Relaxed structures from a DFT study of interstitial Zn at the As core of the 30° Shockley partial in GaAs (F-43m)

They can include metastable forms and reference structures, such as a clean host or a free molecule. Learned potentials proposed many of the starting structures, and made any amorphous part.

The defect in the dipole's cell (As288Ga288Zn), relaxed in r2SCAN:
577
Lattice="21.4436 -19.6645 0.9696 20.3312 19.6645 -0.8532 0 0 16.0337" pbc="T T T"
As 12.495 9.406 -0.36
Ga 28.724 10.226 -0.29
As 17.199 6.131 -0.185
As 24.154 6.121 -0.154
Ga 19.519 6.938 -0.153
Ga 26.46 6.935 -0.208
As 19.489 9.39 -0.166
As 26.428 9.387 -0.213
Ga 14.831 10.214 -0.234
Ga 21.804 10.2 -0.161
As 14.854 12.674 -0.208
Ga 24.107 13.465 -0.158
Ga 17.265 3.68 -0.118
Ga 24.221 3.669 -0.099
As 21.799 12.653 -0.128
Ga 17.186 13.486 -0.135
As 17.248 15.941 -0.051
As 24.121 15.913 -0.087
Ga 22.03 0.397 0.045
Ga 19.578 16.774 -0.025
As 12.969 -0.455 0.13
Ga 15.215 0.413 0.05
Ga 26.861 -2.86 0.237
Ga 12.985 -2.916 0.284
As 29.293 -6.939 0.401
As 31.641 -3.587 0.393
Ga 10.729 -6.3 0.466
Ga 31.622 -6.069 0.494
As 10.754 -3.891 0.474
As 8.392 -7.005 0.591
Ga 6.081 -2.932 0.68
As 6.082 -0.483 0.737
Ga 33.998 -2.808 0.858
Ga 3.873 0.418 0.928
As 41.215 -0.427 1.093
Ga 38.928 0.41 1.157
As 4.215 2.857 1.207
As 34.159 -0.366 1.275
Ga 6.583 3.632 1.276
As 6.647 6.105 1.391
Ga 34.488 3.747 1.503
As 34.527 6.189 1.534
Ga 8.984 6.931 1.555
Ga 11.33 10.254 1.616
As 9.55 -0.593 1.748
As 11.432 2.806 1.693
As 32.19 2.994 1.673
As 13.695 6.131 1.722
Ga 29.91 6.996 1.669
As 29.893 9.436 1.69
Ga 13.748 3.674 1.8
Ga 27.681 3.677 1.848
As 27.624 6.134 1.788
Ga 16.023 6.946 1.805
As 16.004 9.402 1.784
As 22.964 9.389 1.839
Ga 18.329 10.212 1.836
Ga 25.274 10.203 1.8
As 25.265 12.655 1.828
As 18.439 2.856 1.909
As 25.384 2.854 1.909
Ga 20.751 3.67 1.919
As 20.684 6.122 1.86
Ga 22.996 6.936 1.851
As 18.34 12.668 1.871
Ga 20.659 13.485 1.888
As 23.221 -0.423 2.048
As 30.041 -0.41 1.953
Ga 25.521 0.401 2.008
As 20.707 15.94 1.971
Ga 23.024 16.769 1.951
As 16.285 -0.416 2.108
Ga 11.76 0.377 2.066
Ga 18.582 0.407 2.067
As 18.728 -16.791 2.207
Ga 21.04 -15.96 2.175
As 21.045 -3.688 2.19
Ga 16.41 -2.869 2.215
Ga 23.357 -2.873 2.192
As 21.106 -13.505 2.252
Ga 16.498 -12.67 2.311
Ga 23.426 -12.688 2.263
As 16.503 -10.22 2.333
As 23.451 -10.232 2.291
Ga 18.811 -9.407 2.29
Ga 25.776 -9.419 2.336
As 18.79 -6.954 2.273
As 25.769 -6.962 2.307
Ga 14.156 -6.156 2.349
Ga 21.102 -6.14 2.258
As 14.116 -3.701 2.304
As 28.052 -3.681 2.284
Ga 30.372 -2.823 2.319
Ga 28.093 -6.137 2.378
Ga 9.551 -2.98 2.395
Ga 32.168 0.653 2.374
As 30.448 -10.258 2.484
Ga 11.877 -9.438 2.464
As 11.861 -6.995 2.491
As 32.792 -6.935 2.534
Ga 7.234 -6.184 2.608
Zn 7.298 0.363 2.585
As 7.244 -3.738 2.653
Ga 35.135 -6.15 2.755
As 35.188 -3.693 2.84
Ga 37.544 -2.891 2.933
As 2.831 -0.429 2.963
Ga 0.547 0.416 3.027
As 37.785 -0.438 3.143
Ga 35.504 0.365 3.24
As 7.841 2.815 3.334
As 35.616 2.855 3.458
Ga 10.196 3.66 3.605
As 10.183 6.122 3.599
Ga 33.379 6.99 3.558
Ga 31.084 3.846 3.687
As 31.051 6.261 3.676
Ga 12.515 6.952 3.701
As 12.504 9.42 3.65
Ga 28.738 10.228 3.713
As 14.938 2.856 3.846
As 28.842 2.86 3.84
As 17.196 6.127 3.826
Ga 26.468 6.948 3.797
As 19.494 9.394 3.842
As 26.435 9.4 3.793
Ga 14.835 10.228 3.776
Ga 21.811 10.21 3.847
As 14.85 12.688 3.804
As 21.921 2.852 3.933
Ga 17.262 3.674 3.894
Ga 24.223 3.67 3.907
As 24.163 6.124 3.852
Ga 19.518 6.939 3.857
As 21.819 12.667 3.88
Ga 17.182 13.491 3.878
Ga 24.132 13.488 3.851
As 24.182 15.947 3.924
Ga 22.064 0.401 4.042
Ga 28.914 0.378 3.978
As 17.233 15.945 3.97
Ga 19.561 16.775 3.989
As 19.77 -0.419 4.063
As 26.628 -0.424 4.056
Ga 15.076 0.411 4.086
As 22.184 -16.787 4.172
Ga 17.577 -15.965 4.229
Ga 24.514 -15.958 4.185
As 17.579 -3.691 4.216
As 24.532 -3.695 4.22
Ga 19.881 -2.87 4.185
As 12.758 -0.43 4.193
As 17.64 -13.506 4.297
As 24.586 -13.502 4.27
Ga 19.949 -12.685 4.264
Ga 26.918 -12.692 4.339
As 19.966 -10.229 4.292
Ga 15.35 -9.412 4.349
Ga 22.282 -9.413 4.29
As 15.328 -6.963 4.338
As 22.267 -6.959 4.271
Ga 17.632 -6.143 4.278
Ga 24.587 -6.149 4.296
Ga 12.941 -2.882 4.299
Ga 26.849 -2.868 4.253
As 13.05 -10.239 4.435
As 26.953 -10.23 4.353
As 29.299 -6.934 4.409
As 31.659 -3.585 4.398
Ga 9.126 0.602 4.402
Ga 29.285 -9.407 4.462
Ga 10.671 -6.132 4.481
Ga 31.629 -6.067 4.5
As 10.633 -3.649 4.489
As 8.385 -6.987 4.594
Ga 6.167 -2.885 4.716
As 6.38 -0.416 4.797
Ga 34.039 -2.846 4.851
Ga 4.062 0.43 4.94
Ga 32.254 0.649 4.858
As 41.15 -0.425 5.122
Ga 38.863 0.414 5.197
As 4.258 2.884 5.205
As 34.377 -0.432 5.271
Ga 6.608 3.703 5.284
As 6.649 6.156 5.382
Ga 34.51 3.752 5.482
As 34.535 6.192 5.541
As 32.228 2.974 5.636
Ga 8.99 6.943 5.57
Ga 11.332 10.261 5.627
As 11.407 2.813 5.717
As 13.688 6.122 5.737
Ga 29.904 7.006 5.706
As 29.89 9.443 5.708
Ga 13.751 3.661 5.822
Ga 27.672 3.682 5.826
As 27.619 6.138 5.795
Ga 16.02 6.941 5.815
As 16.003 9.399 5.79
As 22.964 9.387 5.847
Ga 18.33 10.209 5.843
Ga 25.273 10.199 5.809
As 25.261 12.649 5.843
As 30.243 -0.353 5.947
As 18.444 2.857 5.916
As 25.377 2.854 5.918
Ga 20.755 3.67 5.926
As 20.686 6.123 5.867
Ga 22.998 6.935 5.856
As 18.345 12.665 5.876
Ga 20.664 13.486 5.892
Ga 23.031 16.78 5.944
Ga 18.601 0.407 6.043
Ga 25.484 0.4 6.046
As 20.715 15.942 5.969
As 16.311 -0.421 6.063
As 23.195 -0.426 6.074
As 18.715 -16.788 6.219
Ga 21.031 -15.958 6.186
As 21.042 -3.689 6.204
Ga 16.413 -2.874 6.209
Ga 23.353 -2.876 6.204
As 21.102 -13.502 6.261
Ga 16.504 -12.667 6.316
Ga 23.422 -12.68 6.272
As 16.505 -10.218 6.345
As 23.451 -10.224 6.298
Ga 18.813 -9.406 6.301
Ga 25.778 -9.411 6.345
As 18.789 -6.954 6.287
As 25.777 -6.952 6.315
Ga 14.162 -6.162 6.343
Ga 21.1 -6.142 6.269
As 14.121 -3.71 6.282
As 28.075 -3.661 6.288
Ga 30.401 -2.785 6.317
Ga 11.644 0.397 6.264
Ga 11.877 -9.441 6.437
As 11.864 -6.998 6.43
Ga 28.105 -6.122 6.385
As 30.454 -10.249 6.495
As 32.791 -6.929 6.546
Ga 7.232 -6.209 6.625
Ga 9.527 -2.99 6.617
As 7.231 -3.766 6.702
Ga 35.131 -6.145 6.775
As 35.174 -3.687 6.876
As 2.856 -0.416 6.913
Ga 37.525 -2.878 6.954
Ga 0.57 0.421 6.991
Ga 7.321 0.435 6.964
As 37.703 -0.418 7.197
As 9.521 -0.591 7.274
Ga 35.408 0.444 7.33
As 7.76 2.857 7.305
As 35.599 2.901 7.478
Ga 10.156 3.604 7.64
As 10.159 6.084 7.611
Ga 33.372 6.994 7.563
Ga 31.086 3.727 7.672
As 31.071 6.18 7.673
Ga 12.494 6.936 7.711
As 12.497 9.409 7.657
Ga 28.725 10.223 7.724
As 28.814 2.883 7.837
As 17.202 6.133 7.834
Ga 26.46 6.935 7.808
As 26.429 9.387 7.803
Ga 14.832 10.216 7.783
As 14.856 12.676 7.809
Ga 29 0.439 7.911
As 21.917 2.849 7.944
As 14.959 2.851 7.859
Ga 17.271 3.682 7.901
Ga 24.222 3.668 7.918
As 24.154 6.121 7.863
Ga 19.522 6.941 7.865
As 19.492 9.394 7.851
Ga 21.809 10.206 7.856
As 21.807 12.661 7.89
Ga 17.188 13.487 7.882
Ga 24.116 13.476 7.86
As 24.137 15.931 7.934
As 26.7 -0.412 8.032
As 17.249 15.942 7.967
Ga 19.579 16.776 7.992
As 19.73 -0.418 8.082
Ga 15.22 0.411 8.072
Ga 22.031 0.397 8.062
As 22.193 -16.783 8.172
Ga 17.578 -15.959 8.245
Ga 24.522 -15.952 8.183
As 17.564 -3.687 8.227
As 24.542 -3.688 8.226
Ga 19.869 -2.87 8.194
As 12.974 -0.46 8.162
As 17.639 -13.502 8.308
As 24.588 -13.497 8.273
Ga 19.95 -12.683 8.275
Ga 26.921 -12.687 8.347
As 19.97 -10.228 8.301
Ga 22.286 -9.411 8.301
As 15.314 -6.961 8.349
As 22.273 -6.957 8.279
Ga 17.621 -6.141 8.289
Ga 24.593 -6.143 8.303
Ga 12.99 -2.921 8.303
Ga 26.861 -2.86 8.253
As 13.029 -10.221 8.441
As 26.952 -10.226 8.365
Ga 15.339 -9.413 8.358
As 29.294 -6.934 8.42
As 31.642 -3.585 8.41
Ga 29.285 -9.406 8.472
Ga 10.73 -6.3 8.48
Ga 31.623 -6.066 8.512
As 10.755 -3.888 8.487
As 8.394 -7.007 8.604
Ga 6.102 -2.91 8.726
Ga 33.997 -2.807 8.875
As 6.134 -0.435 8.888
Ga 3.895 0.443 8.978
As 41.214 -0.425 9.112
Ga 38.927 0.412 9.173
As 4.22 2.884 9.222
As 34.156 -0.365 9.289
Ga 6.582 3.687 9.304
As 6.638 6.145 9.395
Ga 34.488 3.747 9.519
As 34.526 6.19 9.549
Ga 8.984 6.931 9.579
Ga 11.329 10.255 9.635
As 11.431 2.805 9.705
As 32.189 2.995 9.689
As 13.692 6.129 9.74
Ga 29.91 6.993 9.684
As 29.894 9.432 9.704
As 9.577 -0.631 9.813
Ga 13.747 3.673 9.818
As 27.624 6.132 9.804
Ga 16.021 6.945 9.822
As 16.003 9.401 9.801
Ga 25.273 10.198 9.817
As 25.263 12.649 9.846
As 18.439 2.855 9.929
As 25.384 2.853 9.926
Ga 20.751 3.669 9.937
Ga 27.681 3.676 9.865
As 20.684 6.121 9.878
Ga 22.996 6.934 9.868
As 22.963 9.386 9.856
Ga 18.328 10.212 9.853
As 18.34 12.668 9.888
Ga 20.659 13.485 9.905
As 30.04 -0.41 9.97
Ga 25.522 0.4 10.025
As 20.707 15.941 9.988
Ga 23.023 16.771 9.968
As 16.285 -0.418 10.13
As 23.222 -0.424 10.065
Ga 11.763 0.389 10.095
Ga 18.582 0.406 10.086
As 18.729 -16.789 10.224
Ga 21.041 -15.958 10.191
As 21.045 -3.689 10.207
Ga 16.413 -2.871 10.232
Ga 23.358 -2.875 10.209
As 21.106 -13.503 10.269
Ga 16.498 -12.67 10.327
Ga 23.425 -12.685 10.282
As 16.503 -10.22 10.35
As 23.45 -10.229 10.309
Ga 18.812 -9.407 10.307
As 18.791 -6.955 10.29
As 25.768 -6.958 10.327
Ga 21.103 -6.141 10.275
As 14.121 -3.708 10.321
As 28.052 -3.68 10.302
Ga 30.372 -2.822 10.337
Ga 25.774 -9.414 10.356
Ga 14.159 -6.161 10.366
Ga 28.093 -6.135 10.397
Ga 9.557 -3.019 10.43
Ga 32.166 0.655 10.391
As 30.45 -10.258 10.503
Ga 11.878 -9.443 10.478
As 11.864 -7 10.504
As 32.793 -6.935 10.551
Ga 7.235 -6.209 10.624
As 7.251 -3.766 10.676
Ga 35.134 -6.15 10.771
Ga 7.499 0.412 10.767
As 35.187 -3.693 10.856
Ga 37.541 -2.891 10.949
As 2.823 -0.428 10.984
Ga 0.54 0.419 11.047
As 37.779 -0.437 11.156
Ga 35.499 0.367 11.254
As 7.798 2.824 11.291
As 35.615 2.856 11.474
Ga 10.173 3.586 11.63
As 10.166 6.071 11.614
Ga 33.379 6.989 11.575
Ga 31.084 3.847 11.705
As 31.051 6.261 11.694
Ga 12.495 6.931 11.718
As 12.495 9.405 11.666
Ga 28.739 10.216 11.729
As 17.193 6.124 11.843
Ga 26.467 6.944 11.814
As 26.434 9.395 11.81
Ga 14.827 10.219 11.792
As 14.845 12.681 11.82
As 14.931 2.852 11.864
As 28.842 2.86 11.857
Ga 17.257 3.67 11.912
Ga 24.223 3.668 11.924
As 24.162 6.121 11.869
Ga 19.515 6.936 11.874
As 19.491 9.391 11.859
Ga 21.809 10.207 11.864
As 21.816 12.663 11.897
Ga 17.177 13.486 11.894
Ga 24.13 13.482 11.868
As 24.178 15.941 11.939
Ga 28.913 0.379 11.996
As 21.921 2.85 11.95
As 17.228 15.941 11.985
Ga 19.554 16.771 12.004
As 19.771 -0.42 12.081
As 26.628 -0.424 12.074
Ga 15.065 0.407 12.103
Ga 22.065 0.4 12.059
As 22.182 -16.785 12.19
Ga 17.576 -15.964 12.245
Ga 24.512 -15.957 12.204
As 17.58 -3.692 12.234
As 24.532 -3.696 12.239
Ga 19.881 -2.872 12.202
As 12.745 -0.439 12.21
As 17.639 -13.505 12.314
As 24.584 -13.502 12.289
Ga 19.949 -12.685 12.281
As 19.966 -10.228 12.309
Ga 22.282 -9.414 12.309
As 22.267 -6.959 12.29
Ga 17.632 -6.144 12.296
Ga 24.587 -6.149 12.316
Ga 12.944 -2.889 12.314
Ga 26.849 -2.868 12.27
Ga 26.916 -12.689 12.359
As 26.952 -10.227 12.373
Ga 15.35 -9.413 12.366
As 15.329 -6.965 12.356
As 29.298 -6.935 12.427
As 31.658 -3.585 12.415
As 13.05 -10.24 12.451
Ga 29.286 -9.409 12.48
Ga 10.676 -6.153 12.499
Ga 31.629 -6.067 12.517
As 10.644 -3.677 12.512
As 8.388 -7.004 12.61
Ga 6.167 -2.912 12.725
As 6.401 -0.447 12.806
Ga 34.038 -2.846 12.868
Ga 4.077 0.409 12.948
Ga 32.253 0.649 12.874
As 41.132 -0.427 13.132
Ga 38.85 0.414 13.211
As 4.248 2.865 13.221
As 34.376 -0.432 13.287
Ga 6.595 3.67 13.292
As 6.649 6.131 13.392
Ga 34.51 3.752 13.499
As 34.534 6.193 13.559
Ga 8.989 6.926 13.579
Ga 11.329 10.255 13.642
As 11.389 2.784 13.733
As 32.228 2.974 13.653
Ga 29.904 7.004 13.725
As 29.89 9.441 13.728
Ga 13.726 3.649 13.833
Ga 27.672 3.682 13.843
As 13.68 6.112 13.752
As 27.619 6.137 13.813
Ga 16.012 6.934 13.83
As 15.998 9.393 13.806
Ga 25.27 10.192 13.825
As 18.442 2.855 13.933
As 25.377 2.853 13.935
Ga 20.753 3.668 13.943
As 20.685 6.12 13.884
Ga 22.997 6.931 13.872
As 22.961 9.383 13.864
Ga 18.325 10.204 13.859
As 25.257 12.641 13.859
As 18.339 12.66 13.891
Ga 20.659 13.481 13.908
As 30.242 -0.353 13.964
As 20.707 15.936 13.983
Ga 23.021 16.773 13.958
As 16.308 -0.423 14.077
As 23.195 -0.426 14.092
Ga 18.598 0.406 14.058
Ga 25.484 0.4 14.064
As 18.713 -16.788 14.236
Ga 21.029 -15.957 14.204
As 21.041 -3.69 14.222
Ga 16.413 -2.875 14.226
Ga 23.352 -2.876 14.222
As 21.101 -13.502 14.279
Ga 16.504 -12.667 14.334
Ga 23.423 -12.682 14.292
As 23.451 -10.226 14.318
Ga 18.812 -9.406 14.319
As 18.788 -6.954 14.305
As 25.777 -6.956 14.336
Ga 21.1 -6.142 14.287
As 14.121 -3.71 14.301
As 28.075 -3.662 14.306
Ga 30.4 -2.786 14.335
Ga 11.624 0.378 14.271
As 16.504 -10.218 14.364
Ga 25.78 -9.417 14.368
Ga 14.162 -6.163 14.361
Ga 28.104 -6.123 14.402
As 30.452 -10.262 14.509
Ga 11.878 -9.446 14.456
As 11.867 -7.005 14.453
As 32.789 -6.935 14.562
Ga 7.231 -6.228 14.637
Ga 9.526 -3.015 14.629
As 7.23 -3.793 14.71
Ga 35.129 -6.149 14.792
As 35.172 -3.69 14.893
As 2.827 -0.424 14.904
Ga 7.351 0.415 14.919
Ga 37.523 -2.879 14.971
Ga 0.55 0.42 14.993
As 9.52 -0.621 15.227
As 37.7 -0.42 15.215
Ga 35.406 0.443 15.348
As 7.767 2.829 15.312
As 35.598 2.901 15.495
As 10.158 6.077 15.625
Ga 33.372 6.994 15.582
Ga 10.155 3.596 15.656
Ga 31.086 3.728 15.69
As 31.071 6.18 15.692
Ga 12.492 6.933 15.727
Ga 29 0.439 15.928
As 14.952 2.852 15.87
As 28.814 2.883 15.855
As 26.7 -0.412 16.049
As 21.917 2.849 15.961
As 19.729 -0.418 16.098
As 22.188 -16.788 16.189
Ga 24.522 -15.965 16.202
As 17.563 -3.687 16.245
As 24.542 -3.688 16.243
Ga 19.868 -2.869 16.212
Ga 17.577 -15.96 16.262
As 17.638 -13.502 16.326
As 24.589 -13.51 16.29
Ga 19.949 -12.684 16.292
As 19.969 -10.228 16.318
Ga 22.285 -9.412 16.318
As 22.273 -6.957 16.297
Ga 17.62 -6.14 16.306
Ga 24.593 -6.143 16.321
Ga 26.928 -12.717 16.368
As 26.955 -10.247 16.384
Ga 15.338 -9.412 16.376
As 15.313 -6.959 16.368
As 13.029 -10.221 16.462
Ga 29.283 -9.413 16.485
